Relaxed structures from a DFT study of these cases:
- tetrakis(dimethylamido)molybdenum adsorbed on AlN(0001), with NH2 on three in four of the top Al atoms and NH3 on the rest
- the reaction N-H* + Mo(NMe2)4 → N-Mo(NMe2)3* + HNMe2 (Mo(NMe2)4 = tetrakis(dimethylamido)molybdenum) on AlN(0001), with NH2 on three in four of the top Al atoms and NH3 on the rest

They can include metastable forms and reference structures, such as a clean host or a free molecule. Learned potentials proposed many of the starting structures, and made any amorphous part.

A slab (Al48H36N60), relaxed in r2SCAN+rVV10 with the first 57 atoms held:
144
Lattice="10.7517 0 0 -5.3759 9.3113 0 0 0 32.5" pbc="T T F"
H 1.787 0.009 6
H -0.886 1.552 6
H 1.786 3.095 6
H 7.163 3.113 6
H 4.49 4.656 6
H 1.787 6.216 6
H 7.163 6.199 6
H -0.885 7.759 6
H 1.787 9.303 6
N 7.169 0.002 7.022
N 4.48 1.552 7.023
N 9.854 1.552 7.022
N 1.793 3.106 7.022
N 7.169 3.103 7.022
N -0.896 4.656 7.023
N 4.478 4.656 7.022
N -3.583 6.209 7.023
N 1.793 6.206 7.022
N -0.897 7.76 7.023
N 4.48 7.759 7.023
N -3.583 9.31 7.023
Al 3.621 0.063 7.587
Al 0.896 1.552 7.617
Al 6.199 1.552 7.587
Al 3.62 3.04 7.587
Al -1.755 3.167 7.587
Al 0.823 4.656 7.587
Al 6.272 4.656 7.617
Al -1.755 6.144 7.587
Al 3.62 6.271 7.587
Al 0.896 7.76 7.617
Al 6.199 7.759 7.587
Al 3.621 9.248 7.587
N 3.584 0 9.482
N 8.96 0 9.482
N 0.896 1.552 9.482
N 6.272 1.552 9.482
N -1.792 3.104 9.482
N 3.584 3.104 9.482
N 0.896 4.656 9.482
N 6.272 4.656 9.482
N -1.792 6.208 9.482
N 3.584 6.208 9.482
N -4.48 7.759 9.482
N 0.896 7.759 9.482
Al 1.792 0 10.07
Al 7.168 0 10.07
Al -0.896 1.552 10.07
Al 4.48 1.552 10.07
Al 1.792 3.104 10.07
Al 7.168 3.104 10.07
Al -0.896 4.656 10.07
Al 4.48 4.656 10.07
Al -3.584 6.208 10.07
Al 1.792 6.208 10.07
Al -0.896 7.759 10.07
Al 4.48 7.759 10.07
N 1.789 0.006 11.947
N 1.788 3.1 11.948
N 4.485 4.654 11.948
N 1.791 6.213 11.948
N 7.165 6.202 11.947
N -0.889 7.76 11.947
N 7.166 -0.001 11.954
N -0.894 1.55 11.954
N 4.482 1.553 11.957
N 7.168 3.107 11.954
N -0.896 4.654 11.957
N 4.478 7.76 11.957
Al 8.955 0.003 12.571
Al 0.894 1.553 12.583
Al 6.277 1.554 12.571
Al 3.579 3.108 12.559
Al 8.959 3.099 12.571
Al 0.903 4.658 12.559
Al 6.272 4.654 12.583
Al -1.795 6.212 12.555
Al 3.583 6.201 12.559
Al -4.474 7.759 12.555
Al 0.898 7.76 12.583
Al -1.795 9.307 12.555
N 3.573 3.107 14.438
N 0.905 4.664 14.438
N -1.794 6.214 14.431
N 3.586 6.196 14.438
N -4.473 7.758 14.43
N -1.796 9.306 14.43
N 0.893 1.554 14.462
N 6.272 1.559 14.46
N -1.785 3.1 14.46
N 6.272 4.652 14.463
N 0.899 7.762 14.463
N 3.578 9.307 14.46
Al 4.467 1.55 14.975
Al -0.891 4.668 14.976
Al 4.488 7.749 14.975
Al 7.157 0.002 15.091
Al 9.86 1.541 15.09
Al 1.782 3.106 15.073
Al 7.176 3.112 15.091
Al 4.483 4.645 15.073
Al -3.583 6.21 15.069
Al 1.799 6.215 15.073
Al -0.898 7.759 15.069
Al -3.583 9.309 15.069
N 1.825 0.05 16.929
N 7.028 0.044 16.938
N 9.888 1.408 16.937
N 4.373 1.559 16.912
N 1.677 3.139 16.934
N 7.277 3.204 16.938
N 4.506 4.538 16.934
N -0.838 4.745 16.913
N 7.107 6.211 16.929
N 1.88 6.289 16.934
N -0.869 7.706 16.929
N 4.528 7.662 16.912
H 0.942 0.465 17.229
H 3.487 1.094 17.19
H 4.395 2.544 17.227
H 0.004 4.235 17.229
H 7.191 5.24 17.231
H -0.798 5.746 17.189
H 5.374 7.126 17.188
H 3.664 7.188 17.227
H -0.069 8.263 17.23
H 5.161 1.034 17.295
H 1.644 2.206 17.329
H -1.687 4.325 17.294
H 5.33 4.978 17.33
H 1.089 6.785 17.33
H 4.589 8.607 17.296
H 7.153 0.934 17.398
H 9.054 1.071 17.396
H 7.984 2.647 17.396
H 2.488 3.553 17.381
H 3.742 5.033 17.379
H 1.832 5.379 17.38
H -2.862 6.668 17.382
H -1.655 8.159 17.38
H -3.552 8.454 17.381
H -0.417 2.102 17.521
H 6.452 3.245 17.521
H 2.029 8.621 17.521

A slab (Al48C6H53MoN63), relaxed in r2SCAN+rVV10 with the first 57 atoms held:
171
Lattice="10.7517 0 0 -5.3759 9.3113 0 0 0 32.5" pbc="T T F"
H 1.787 0.009 6
H -0.886 1.552 6
H 1.786 3.095 6
H 7.163 3.113 6
H 4.49 4.656 6
H 1.787 6.216 6
H 7.163 6.199 6
H -0.885 7.759 6
H 1.787 9.303 6
N 7.169 0.002 7.022
N 4.48 1.552 7.023
N 9.854 1.552 7.022
N 1.793 3.106 7.022
N 7.169 3.103 7.022
N -0.896 4.656 7.023
N 4.478 4.656 7.022
N -3.583 6.209 7.023
N 1.793 6.206 7.022
N -0.897 7.76 7.023
N 4.48 7.759 7.023
N -3.583 9.31 7.023
Al 3.621 0.063 7.587
Al 0.896 1.552 7.617
Al 6.199 1.552 7.587
Al 3.62 3.04 7.587
Al -1.755 3.167 7.587
Al 0.823 4.656 7.587
Al 6.272 4.656 7.617
Al -1.755 6.144 7.587
Al 3.62 6.271 7.587
Al 0.896 7.76 7.617
Al 6.199 7.759 7.587
Al 3.621 9.248 7.587
N 3.584 0 9.482
N 8.96 0 9.482
N 0.896 1.552 9.482
N 6.272 1.552 9.482
N -1.792 3.104 9.482
N 3.584 3.104 9.482
N 0.896 4.656 9.482
N 6.272 4.656 9.482
N -1.792 6.208 9.482
N 3.584 6.208 9.482
N -4.48 7.759 9.482
N 0.896 7.759 9.482
Al 1.792 0 10.07
Al 7.168 0 10.07
Al -0.896 1.552 10.07
Al 4.48 1.552 10.07
Al 1.792 3.104 10.07
Al 7.168 3.104 10.07
Al -0.896 4.656 10.07
Al 4.48 4.656 10.07
Al -3.584 6.208 10.07
Al 1.792 6.208 10.07
Al -0.896 7.759 10.07
Al 4.48 7.759 10.07
N 1.787 0.006 11.943
N 1.79 3.102 11.948
N -0.895 4.653 11.948
N 7.167 6.2 11.95
N -0.889 7.756 11.948
N -0.895 1.554 11.955
N 4.483 1.558 11.956
N 7.168 3.109 11.954
N 4.483 4.657 11.955
N 1.791 6.21 11.951
N 4.478 7.756 11.958
N 1.789 9.309 11.953
Al -1.793 9.309 12.541
Al 8.956 0.002 12.561
Al 0.896 1.556 12.575
Al 6.281 1.557 12.569
Al -1.792 3.11 12.578
Al 3.577 3.111 12.566
Al 0.893 4.655 12.561
Al 6.272 4.653 12.587
Al -1.789 6.202 12.566
Al 3.578 6.202 12.568
Al -4.472 7.758 12.551
Al 0.898 7.757 12.58
N 3.581 0.003 14.408
N 0.897 4.655 14.435
N -1.785 6.202 14.44
N -4.469 7.761 14.428
N 3.581 9.303 14.446
N 0.897 1.559 14.454
N 6.281 1.557 14.456
N -1.787 3.112 14.462
N 3.57 3.109 14.454
N 6.268 4.653 14.468
N 3.575 6.203 14.463
N 0.902 7.751 14.462
Al 1.805 0.005 15.049
Al 4.478 1.547 14.964
Al -0.904 7.764 15.043
Al 4.491 7.755 14.968
Al 9.853 1.55 15.054
Al 1.769 3.115 15.069
Al 7.182 3.115 15.108
Al 4.481 4.65 15.086
Al -0.878 4.655 15.082
Al -3.573 6.207 15.059
Al 1.776 6.19 15.07
Al 1.789 9.306 15.077
N 1.853 0.111 16.908
N 7.063 0.076 16.929
N -0.826 1.458 16.894
N 4.444 1.529 16.905
N 7.241 3.169 16.949
N 4.561 4.571 16.927
N 7.105 6.258 16.924
N -0.873 7.774 16.882
N 4.672 7.787 16.916
N 1.798 3.151 16.97
N -0.768 4.764 16.974
N 1.725 6.126 16.964
H -0.903 5.779 17.125
H 5.553 7.254 17.139
H 0.962 0.527 17.184
H 3.544 1.108 17.202
H 4.547 2.494 17.243
H 2.767 3.356 17.188
H 7.202 5.294 17.247
H -0.046 8.275 17.202
H 4.772 8.771 17.202
H 5.219 0.958 17.253
H 7.17 1.024 17.278
H 1.693 2.191 17.291
H -1.619 4.344 17.345
H 5.334 5.097 17.321
H -2.827 6.709 17.317
H 1.207 6.917 17.332
H 9.068 1.196 17.36
H -0.467 2.284 17.37
H 2.647 6.153 17.377
H -1.638 8.238 17.354
H -3.488 8.549 17.421
H 7.997 2.806 17.508
H 6.436 3.361 17.527
H 3.92 7.376 17.452
H 2.186 8.765 17.55
H 3.792 4.697 17.582
Mo 0.861 4.565 18.546
H 0.404 1.408 18.896
H 1.237 7.614 19.295
H 4.436 3.422 19.437
N 2.704 4.655 19.376
H -2.156 6.473 19.36
H 2.887 2.555 19.469
H 4.473 5.82 19.522
N -0.097 5.994 19.495
H 2.95 6.738 19.506
H -0.449 8.085 19.532
C 3.398 3.456 19.811
H -1.796 4.788 19.801
C 0.315 7.346 19.809
C 0.182 1.805 19.88
N 0.305 3.251 19.923
C -1.476 5.823 19.93
C 3.418 5.816 19.852
H -0.835 1.479 20.154
H 0.868 1.333 20.6
H 3.459 3.41 20.909
H 0.496 7.453 20.89
H 3.438 5.86 20.953
H -1.594 6.091 20.99
C 0.313 3.638 21.334
H 0.396 4.715 21.441
H -0.603 3.295 21.838
H 1.157 3.172 21.86

A slab (Al48C6H53MoN63), relaxed in r2SCAN+rVV10 with the first 57 atoms held:
171
Lattice="10.7517 0 0 -5.3759 9.3113 0 0 0 32.5" pbc="T T F"
H 1.787 0.009 6
H -0.886 1.552 6
H 1.786 3.095 6
H 7.163 3.113 6
H 4.49 4.656 6
H 1.787 6.216 6
H 7.163 6.199 6
H -0.885 7.759 6
H 1.787 9.303 6
N 7.169 0.002 7.022
N 4.48 1.552 7.023
N 9.854 1.552 7.022
N 1.793 3.106 7.022
N 7.169 3.103 7.022
N -0.896 4.656 7.023
N 4.478 4.656 7.022
N -3.583 6.209 7.023
N 1.793 6.206 7.022
N -0.897 7.76 7.023
N 4.48 7.759 7.023
N -3.583 9.31 7.023
Al 3.621 0.063 7.587
Al 0.896 1.552 7.617
Al 6.199 1.552 7.587
Al 3.62 3.04 7.587
Al -1.755 3.167 7.587
Al 0.823 4.656 7.587
Al 6.272 4.656 7.617
Al -1.755 6.144 7.587
Al 3.62 6.271 7.587
Al 0.896 7.76 7.617
Al 6.199 7.759 7.587
Al 3.621 9.248 7.587
N 3.584 0 9.482
N 8.96 0 9.482
N 0.896 1.552 9.482
N 6.272 1.552 9.482
N -1.792 3.104 9.482
N 3.584 3.104 9.482
N 0.896 4.656 9.482
N 6.272 4.656 9.482
N -1.792 6.208 9.482
N 3.584 6.208 9.482
N -4.48 7.759 9.482
N 0.896 7.759 9.482
Al 1.792 0 10.07
Al 7.168 0 10.07
Al -0.896 1.552 10.07
Al 4.48 1.552 10.07
Al 1.792 3.104 10.07
Al 7.168 3.104 10.07
Al -0.896 4.656 10.07
Al 4.48 4.656 10.07
Al -3.584 6.208 10.07
Al 1.792 6.208 10.07
Al -0.896 7.759 10.07
Al 4.48 7.759 10.07
N 1.79 0.006 11.949
N 1.789 3.101 11.947
N -0.897 4.655 11.948
N 1.791 6.211 11.95
N -0.892 7.757 11.948
N 1.788 9.308 11.949
N -0.893 1.554 11.953
N 4.48 1.555 11.959
N 7.168 3.109 11.95
N 4.483 4.655 11.954
N 7.167 6.201 11.952
N 4.481 7.758 11.958
Al 8.956 0.003 12.558
Al 0.897 1.555 12.577
Al 6.281 1.556 12.563
Al -1.793 3.109 12.571
Al 3.576 3.11 12.565
Al 0.892 4.655 12.554
Al 6.273 4.653 12.588
Al -1.79 6.204 12.571
Al 3.581 6.202 12.565
Al -4.471 7.759 12.559
Al 0.894 7.758 12.578
Al -1.792 9.305 12.555
N 6.281 1.556 14.444
N 0.894 4.655 14.427
N -1.784 6.203 14.448
N -4.469 7.764 14.439
N -1.79 9.309 14.433
N 3.58 9.308 14.439
N 0.897 1.561 14.459
N -1.788 3.109 14.452
N 3.566 3.107 14.454
N 6.267 4.651 14.469
N 3.577 6.202 14.455
N 0.895 7.753 14.456
Al 4.486 1.549 14.96
Al 9.847 1.549 15.046
Al 1.77 6.197 15.049
Al 4.485 7.758 14.971
Al 1.803 0.007 15.065
Al 1.767 3.121 15.065
Al 7.18 3.108 15.102
Al 4.48 4.648 15.082
Al -0.882 4.653 15.062
Al -3.579 6.204 15.074
Al -0.899 7.762 15.071
Al 1.793 9.306 15.079
N 1.858 0.139 16.925
N 9.896 1.457 16.883
N 4.437 1.592 16.902
N 7.257 3.167 16.942
N 4.573 4.546 16.929
N 1.778 6.132 16.941
N 7.063 6.228 16.934
N 4.61 7.802 16.911
N -0.905 7.873 16.898
N 1.803 9.192 16.932
N 1.766 3.203 16.973
N -0.825 4.717 16.965
H -1.209 5.647 17.136
H 0.971 0.565 17.202
H 3.528 1.196 17.205
H 4.553 2.578 17.191
H 2.741 3.345 17.216
H 2.736 5.87 17.164
H 5.391 7.18 17.205
H 0.908 8.787 17.214
H 4.834 8.768 17.17
H 5.189 1.033 17.293
H 1.587 2.263 17.316
H -1.591 4.115 17.273
H 5.354 5.083 17.294
H 7.257 5.286 17.275
H -2.937 6.79 17.321
H 1.707 7.087 17.29
H 7.252 0.761 17.427
H 9.119 1.053 17.387
H -0.561 2.289 17.386
H 3.74 7.585 17.386
H -1.555 8.459 17.397
H -3.481 8.582 17.446
H 7.915 2.602 17.457
H 6.436 3.334 17.505
H 3.836 4.646 17.622
H -0.464 7.246 17.559
Mo 0.849 4.677 18.514
H 0.317 1.515 18.917
H 1.304 7.73 19.286
N 2.663 4.745 19.399
N -0.106 6.163 19.402
H -2.144 6.762 19.374
H 3.016 6.816 19.366
H 4.342 3.441 19.484
H 4.489 5.831 19.461
H 2.759 2.649 19.627
H -1.868 5.027 19.634
H -0.345 8.262 19.627
C 3.436 5.904 19.786
C 0.39 7.464 19.813
C 0.063 1.947 19.879
N 0.252 3.386 19.899
C 3.322 3.546 19.89
C -1.485 6.023 19.854
H 9.773 1.671 20.109
H 0.69 1.459 20.64
H 3.457 6.024 20.881
H -1.564 6.192 20.938
H 0.605 7.474 20.892
H 3.424 3.573 20.985
C 0.253 3.802 21.3
H 0.401 4.875 21.388
H -0.692 3.53 21.791
H 1.056 3.297 21.856

A slab (Al48C8H60MoN64), relaxed in r2SCAN+rVV10 with the first 57 atoms held:
181
Lattice="10.7517 0 0 -5.3759 9.3113 0 0 0 32.5" pbc="T T F"
H 1.787 0.009 6
H -0.886 1.552 6
H 1.786 3.095 6
H 7.163 3.113 6
H 4.49 4.656 6
H 1.787 6.216 6
H 7.163 6.199 6
H -0.885 7.759 6
H 1.787 9.303 6
N 7.169 0.002 7.022
N 4.48 1.552 7.023
N 9.854 1.552 7.022
N 1.793 3.106 7.022
N 7.169 3.103 7.022
N -0.896 4.656 7.023
N 4.478 4.656 7.022
N -3.583 6.209 7.023
N 1.793 6.206 7.022
N -0.897 7.76 7.023
N 4.48 7.759 7.023
N -3.583 9.31 7.023
Al 3.621 0.063 7.587
Al 0.896 1.552 7.617
Al 6.199 1.552 7.587
Al 3.62 3.041 7.587
Al -1.755 3.167 7.587
Al 0.823 4.656 7.587
Al 6.272 4.656 7.617
Al -1.755 6.144 7.587
Al 3.62 6.271 7.587
Al 0.896 7.76 7.617
Al 6.199 7.759 7.587
Al 3.621 9.248 7.587
N 3.584 0 9.482
N 8.96 0 9.482
N 0.896 1.552 9.482
N 6.272 1.552 9.482
N -1.792 3.104 9.482
N 3.584 3.104 9.482
N 0.896 4.656 9.482
N 6.272 4.656 9.482
N -1.792 6.207 9.482
N 3.584 6.207 9.482
N -4.48 7.759 9.482
N 0.896 7.759 9.482
Al 1.792 0 10.07
Al 7.168 0 10.07
Al -0.896 1.552 10.07
Al 4.48 1.552 10.07
Al 1.792 3.104 10.07
Al 7.168 3.104 10.07
Al -0.896 4.656 10.07
Al 4.48 4.656 10.07
Al -3.584 6.207 10.07
Al 1.792 6.207 10.07
Al -0.896 7.759 10.07
Al 4.48 7.759 10.07
N 7.165 6.203 11.945
N 1.789 0.006 11.952
N -0.893 1.547 11.961
N 4.484 1.552 11.967
N 1.791 3.1 11.957
N 7.162 3.098 11.97
N -0.892 4.654 11.96
N 4.479 4.653 11.955
N 1.79 6.217 11.959
N -0.883 7.758 11.96
N 4.475 7.767 11.971
N 1.787 9.308 11.953
Al -1.787 3.098 12.547
Al -1.796 6.211 12.542
Al -4.472 7.76 12.545
Al -1.795 9.306 12.55
Al 8.938 0.011 12.58
Al 6.275 1.53 12.577
Al 0.896 1.553 12.58
Al 3.579 3.102 12.563
Al 0.907 4.659 12.558
Al 6.267 4.66 12.557
Al 3.58 6.203 12.553
Al 0.909 7.769 12.6
N -1.791 3.105 14.438
N 0.906 4.664 14.445
N 6.268 4.655 14.44
N -1.802 6.204 14.42
N 3.593 6.2 14.439
N -4.466 7.75 14.424
N -1.798 9.301 14.427
N 8.924 0.013 14.474
N 6.273 1.527 14.488
N 0.896 1.556 14.464
N 3.58 3.098 14.457
N 0.918 7.776 14.493
Al 4.485 7.772 14.924
Al 4.465 1.535 14.988
Al 7.17 3.092 14.96
Al -0.895 4.661 14.953
Al 4.481 4.652 15.043
Al -0.89 7.75 15.021
Al 9.857 1.549 15.084
Al 1.781 3.107 15.088
Al -3.579 6.197 15.056
Al 1.807 6.216 15.077
Al -3.586 9.308 15.057
Al 7.162 0.006 15.254
N 4.553 7.854 16.834
N 1.849 0.071 16.914
N 4.421 1.401 16.926
N 9.842 1.449 16.911
N 1.674 3.125 16.938
N 7.022 3.172 16.867
N 4.516 4.466 16.903
N -0.772 4.732 16.886
N -3.525 6.106 16.908
N 1.961 6.281 16.911
N -0.867 7.603 16.858
H 6.029 3.465 17.039
H 0.103 4.251 17.139
H -0.746 5.751 17.128
H 4.585 8.852 17.123
H 3.522 0.918 17.161
H 3.668 4.012 17.226
H 7.496 4.027 17.162
H 3.714 7.439 17.242
H 5.388 7.398 17.2
H 1.902 8.238 17.216
N 1.741 9.265 17.186
H 1.008 0.521 17.27
H 5.21 0.835 17.271
H -1.674 8.013 17.309
H -0.074 8.094 17.269
H 8.987 1.215 17.404
H -0.367 2.109 17.45
H 4.443 2.282 17.43
H -1.499 4.288 17.43
H 2.675 5.732 17.364
H -3.512 8.475 17.369
H 1.838 2.29 17.485
H 7.255 2.418 17.532
H 1.889 3.935 17.5
H 6.545 5.717 17.539
H -2.753 6.461 17.452
H 4.703 5.216 17.556
H 1.216 6.427 17.578
H -1.681 8.915 18.878
H -2.074 3.683 19.119
H -0.445 7.139 19.078
H 3.764 6.924 19.173
Mo 7.121 0.039 19.259
H 6.522 4.003 19.283
H 5.321 7.805 19.31
H 9.484 2.124 19.418
N 7.371 2.072 19.52
H 5.354 2.683 19.605
C 8.645 2.749 19.709
H 0.355 5.701 19.72
C 6.346 3.066 19.836
C 4.336 7.631 19.774
C 3.872 0.003 19.871
C 0.135 6.769 19.915
N 3.617 8.888 19.918
N 5.226 0.477 20.03
H 3.16 0.841 20.004
N 1.378 7.497 20.081
H -1.805 8.546 20.603
H -0.127 0.684 20.74
H 8.795 3.08 20.748
H 4.548 7.144 20.737
H -0.497 6.781 20.818
H 6.367 3.341 20.899
C 9.632 0.289 21.016
H 2.45 5.943 21.083
C 2.003 6.935 21.27
C 5.389 0.814 21.432
H 9.024 1.115 21.373
H 6.411 1.134 21.658
H 2.772 7.582 21.675
H 4.713 1.626 21.753
H 4.424 8.927 21.872
H 1.249 6.788 22.058
H -0.205 9.256 22.077
